Relaxed surfaces of MnCoGe (Pnma)

Miller indices refer to the conventional cell with roughly a = 5.9 Å, b = 3.8 Å, c = 7.0 Å. A slab's termination, or an adsorbate's site, needn't be the most stable one. Unless it was free, the lattice is the bulk crystal's, which may come from another functional.

A (101) slab (12 Co, 12 Ge and 12 Mn atoms, net moment 51.9 μB), relaxed in r2SCAN:
36
Lattice="3.8278 0 0 0 9.0732 0 0 0 26.3601" pbc="T T F"
Ge 0.957 6.716 7.079
Mn 0.957 4.205 7.517
Mn 2.871 8.581 7.507
Co 2.871 2.332 7.765
Ge 0.957 1.139 8.02
Co 2.871 6.187 8.241
Co 0.957 8.057 9.066
Ge 2.871 4.104 9.245
Co 0.957 2.887 9.699
Mn 2.871 1.022 9.985
Mn 0.957 5.64 10.136
Ge 2.871 7.447 10.227
Ge 0.957 1.631 11.633
Mn 2.871 3.449 11.756
Mn 0.957 8.097 11.885
Co 2.871 6.164 12.183
Co 2.871 0.988 12.726
Ge 0.957 4.965 12.662
Co 0.957 2.853 13.634
Ge 2.871 7.95 13.698
Co 0.957 6.751 14.177
Mn 2.871 4.817 14.475
Mn 0.957 0.392 14.604
Ge 2.871 2.21 14.727
Ge 0.957 5.467 16.133
Mn 2.871 7.274 16.224
Mn 0.957 2.82 16.375
Co 2.871 0.954 16.661
Ge 0.957 8.81 17.115
Co 2.871 4.858 17.294
Co 0.957 6.727 18.12
Ge 2.871 2.702 18.34
Co 0.957 1.509 18.595
Mn 2.871 8.709 18.843
Mn 0.957 4.333 18.853
Ge 2.871 6.198 19.281

A (100) slab (8 Co, 8 Ge and 8 Mn atoms, net moment 33.6 μB), relaxed in r2SCAN:
24
Lattice="3.8278 0 0 0 6.89 0 0 0 25.9133" pbc="T T F"
Mn 0.957 5.125 7.589
Ge 0.957 0.577 8.328
Ge 2.871 3.806 8.424
Co 0.957 2.75 8.984
Co 2.871 6.157 8.956
Mn 2.871 1.671 9.963
Mn 0.957 4.807 10.257
Co 0.957 0.386 10.79
Ge 2.871 6.073 11.338
Ge 0.957 2.631 11.493
Co 2.871 3.867 12.103
Mn 2.871 1.353 12.865
Mn 0.957 5.537 13.049
Co 0.957 3.023 13.81
Ge 2.871 4.259 14.42
Ge 0.957 0.817 14.575
Co 2.871 6.504 15.123
Mn 2.871 2.083 15.656
Mn 0.957 5.219 15.951
Co 2.871 4.14 16.929
Co 0.957 0.733 16.957
Ge 0.957 3.084 17.489
Ge 2.871 6.313 17.585
Mn 2.871 1.765 18.324

A (210) slab (20 Co, 20 Ge and 20 Mn atoms, net moment 89.1 μB), relaxed in r2SCAN:
60
Lattice="6.89 0 0 0 9.6673 0 0 0 24.9918" pbc="T T F"
Ge 0.79 0.251 7.027
Ge 2.655 5.084 7.027
Mn 2.05 2.587 7.434
Mn 1.395 7.42 7.434
Co 0.471 4.614 7.655
Co 2.974 9.447 7.655
Co 6.495 2.006 7.934
Co 3.84 6.84 7.934
Ge 4.235 1.616 8.33
Ge 6.1 6.45 8.33
Mn 4.831 4.129 8.392
Mn 5.504 8.963 8.392
Ge 0.746 3.227 9.529
Ge 2.699 8.061 9.529
Mn 1.344 0.664 9.614
Mn 2.101 5.497 9.614
Co 3.03 2.836 9.968
Co 0.415 7.669 9.968
Co 3.878 0.229 10.271
Co 6.457 5.063 10.271
Mn 5.495 2.284 10.657
Mn 4.84 7.118 10.657
Ge 4.237 4.605 10.844
Ge 6.098 9.439 10.844
Ge 2.632 1.442 11.805
Ge 0.813 6.275 11.805
Mn 1.341 3.74 11.988
Mn 2.104 8.573 11.988
Co 0.4 1.056 12.332
Co 3.045 5.89 12.332
Co 3.845 3.204 12.66
Co 6.49 8.037 12.66
Mn 4.786 0.52 13.004
Mn 5.549 5.354 13.004
Ge 6.077 2.818 13.187
Ge 4.258 7.652 13.187
Ge 2.653 4.488 14.148
Ge 0.792 9.322 14.148
Mn 2.05 1.976 14.335
Mn 1.395 6.809 14.335
Co 0.433 4.031 14.721
Co 3.012 8.864 14.721
Co 6.475 1.424 15.024
Co 3.86 6.258 15.024
Mn 4.789 3.596 15.377
Mn 5.546 8.43 15.377
Ge 4.191 1.033 15.463
Ge 6.144 5.867 15.463
Mn 1.386 0.131 16.6
Mn 2.059 4.964 16.6
Ge 0.79 2.644 16.662
Ge 2.655 7.478 16.662
Co 3.05 2.254 17.057
Co 0.395 7.087 17.057
Co 6.419 4.48 17.337
Co 3.916 9.313 17.337
Mn 5.495 1.673 17.558
Mn 4.84 6.507 17.558
Ge 4.235 4.009 17.965
Ge 6.1 8.843 17.965

A (112) slab (20 Co, 20 Ge and 20 Mn atoms, net moment 87.1 μB), relaxed in r2SCAN:
60
Lattice="7.0358 0 0 -2.8709 9.4198 0 0 0 25.0625" pbc="T T F"
Ge -0.274 4.616 7.137
Ge 2.385 2.371 7.196
Co 1.189 6.397 7.265
Mn 4.402 3.859 7.667
Mn 3.335 8.705 7.711
Co 1.633 0.274 7.806
Co 4.336 1.287 7.964
Mn -0.066 2.234 8.147
Ge 0.731 8.525 8.104
Ge 3.341 6.122 8.164
Mn -1.261 6.857 8.247
Co 1.813 4.304 8.365
Co -0.718 4.478 9.481
Ge 0.4 0.227 9.735
Mn 2.505 1.81 9.795
Ge 4.98 2.618 9.775
Mn 1.265 6.516 9.842
Co 3.867 7.465 10.09
Co -0.49 8.48 10.173
Mn 4.875 0.061 10.332
Mn 3.705 4.828 10.516
Ge 1.24 3.982 10.62
Ge -1.204 6.357 10.764
Co -0.102 2.128 10.922
Co 4.281 2.265 11.9
Ge 2.501 7.454 11.947
Ge 2.882 0.44 11.982
Mn -2.45 8.992 12.234
Mn -0.84 4.252 12.259
Co 1.812 5.309 12.46
Co 4.436 6.301 12.602
Mn 1.662 2.618 12.829
Mn 0.052 7.358 12.803
Ge 6.236 1.75 13.08
Ge 3.747 4.156 13.116
Co 1.966 9.345 13.162
Co 2.184 0.062 14.141
Ge 0.415 5.252 14.299
Ge -2.029 7.628 14.442
Mn 2.542 6.782 14.547
Mn 4.244 2.129 14.731
Co -0.298 3.13 14.889
Co 2.38 4.144 14.973
Mn 4.983 5.094 15.22
Mn 6.613 0.38 15.267
Ge 1.683 1.963 15.327
Ge 1.268 8.992 15.287
Co -0.07 7.132 15.582
Co 4.434 7.306 16.698
Mn 0.473 4.752 16.816
Ge 2.906 5.488 16.899
Mn -0.722 9.376 16.915
Ge 5.516 3.085 16.959
Co 4.782 0.903 17.099
Co 0.449 1.916 17.256
Mn 2.912 2.905 17.351
Mn 1.845 7.75 17.396
Co 5.059 5.213 17.797
Ge -0.514 6.994 17.926
Ge 3.862 9.239 17.867

A (201) slab (16 Co, 16 Ge and 16 Mn atoms, net moment 71.3 μB), relaxed in r2SCAN:
48
Lattice="3.8278 0 0 0 14.9913 0 0 0 24.4817" pbc="T T F"
Ge 0.957 2.068 6.86
Co 2.871 3.416 7.068
Mn 0.957 5.112 7.497
Ge 0.957 7.661 7.817
Mn 0.957 12.323 8.072
Co 0.957 0.213 8.325
Ge 2.871 13.933 8.267
Co 2.871 6.741 8.735
Mn 2.871 1.593 8.775
Mn 2.871 9.287 8.808
Co 0.957 3.138 9.108
Ge 2.871 4.449 9.149
Co 2.871 11.889 9.753
Ge 0.957 10.574 9.954
Co 0.957 8.247 10.151
Mn 0.957 13.794 10.321
Mn 0.957 5.642 10.423
Ge 0.957 1.305 10.575
Ge 2.871 7.32 11.032
Mn 2.871 3.023 11.332
Co 2.871 0.418 11.626
Mn 2.871 9.903 11.685
Ge 2.871 13.087 11.844
Co 0.957 11.798 11.957
Co 2.871 5.518 12.525
Ge 0.957 4.229 12.638
Mn 0.957 7.413 12.797
Co 0.957 1.907 12.856
Mn 0.957 14.293 13.15
Ge 0.957 9.996 13.45
Ge 2.871 1.019 13.907
Mn 2.871 11.674 14.059
Mn 2.871 3.522 14.16
Co 2.871 9.069 14.331
Ge 2.871 6.742 14.528
Co 0.957 5.427 14.729
Ge 0.957 12.867 15.333
Co 2.871 14.178 15.373
Mn 0.957 0.732 15.706
Mn 0.957 8.029 15.674
Co 0.957 10.575 15.746
Co 2.871 2.112 16.157
Ge 0.957 3.383 16.215
Mn 2.871 4.993 16.409
Ge 2.871 9.655 16.665
Mn 2.871 12.204 16.984
Co 0.957 13.9 17.414
Ge 2.871 0.256 17.622
